Relaxed surfaces of Pt2Ge3 (Pnma)

Miller indices refer to the conventional cell with roughly a = 16.4 Å, b = 3.5 Å, c = 6.2 Å. A slab's termination, or an adsorbate's site, needn't be the most stable one. Unless it was free, the lattice is the bulk crystal's, which may come from another functional.

A (001) slab with N2 added as an adsorbate (Ge48N2Pt32), relaxed in RPBE with the first 56 atoms held:
82
Lattice="7.0148 0 0 0 16.6937 0 0 0 26.072" pbc="T T F"
Ge 0.872 9.779 6.124
Ge 4.345 14.986 6.052
Ge 4.423 10.361 6.206
Ge 0.886 15.895 6.201
Ge 4.408 4.239 6.703
Ge 0.875 3.69 6.861
Pt 5.877 8.512 6.883
Pt 2.917 8.552 6.862
Pt 2.314 13.817 6.994
Pt 6.464 13.882 6.961
Pt 5.776 0.056 7.256
Pt 2.87 0.038 7.444
Pt 2.402 5.503 7.386
Pt 6.397 5.558 7.381
Ge 0.835 11.916 7.486
Ge 4.429 12.493 7.607
Ge 0.772 1.463 7.943
Ge 4.363 1.977 7.892
Ge 0.932 7.452 8.03
Ge 4.363 6.93 8.22
Ge 2.715 9.812 9.072
Ge 6.118 9.35 9.235
Ge 6.252 15.054 9.206
Ge 2.665 14.682 9.28
Ge 2.613 4.277 9.606
Ge 6.213 4.627 9.668
Pt 4.59 11.3 9.946
Pt 4.288 16.48 9.943
Pt 0.711 11.175 9.956
Pt 1.165 16.537 9.966
Pt 4.586 2.869 10.331
Pt 0.71 2.778 10.35
Pt 1.154 8.218 10.446
Pt 4.26 8.109 10.503
Ge 2.604 12.67 10.839
Ge 6.234 13.006 10.769
Ge 6.129 1.006 11.246
Ge 2.605 6.307 11.157
Ge 6.257 6.662 11.222
Ge 2.719 1.412 11.321
Ge 4.383 15.27 12.165
Ge 0.879 10.022 12.327
Ge 4.382 10.332 12.313
Ge 0.945 15.668 12.304
Ge 0.88 3.654 12.738
Ge 4.44 4.016 12.691
Pt 2.823 8.464 13.002
Pt 5.945 8.519 13.076
Pt 2.468 13.833 13.191
Pt 6.315 13.865 13.174
Pt 2.457 5.432 13.541
Pt 6.011 0.112 13.569
Pt 2.893 0.2 13.556
Pt 6.352 5.438 13.597
Ge 0.879 12.061 13.866
Ge 4.391 12.367 13.878
Ge 4.485 1.991 14.245
Ge 0.917 1.609 14.31
Ge 0.882 7.32 14.295
Ge 4.395 6.848 14.44
Ge 6.094 9.758 15.333
Ge 2.66 9.221 15.438
Ge 6.092 14.681 15.648
Ge 2.515 15.253 15.56
Ge 6.165 4.186 15.909
Ge 2.557 4.764 16.043
Pt 1.113 11.117 16.142
Pt 4.128 11.165 16.112
Pt 4.612 16.638 16.094
Pt 0.495 16.607 16.264
Pt 1.178 2.786 16.549
Pt 4.044 2.86 16.52
Pt 4.635 8.11 16.642
Pt 0.603 8.17 16.634
Ge 2.61 13.002 16.561
Ge 6.133 12.417 16.857
Ge 2.622 0.788 17.345
Ge 6.165 6.319 17.307
Ge 2.601 6.897 17.422
Ge 6.078 1.689 17.465
N 1.006 0.292 21.783
N 0.028 0.794 21.905
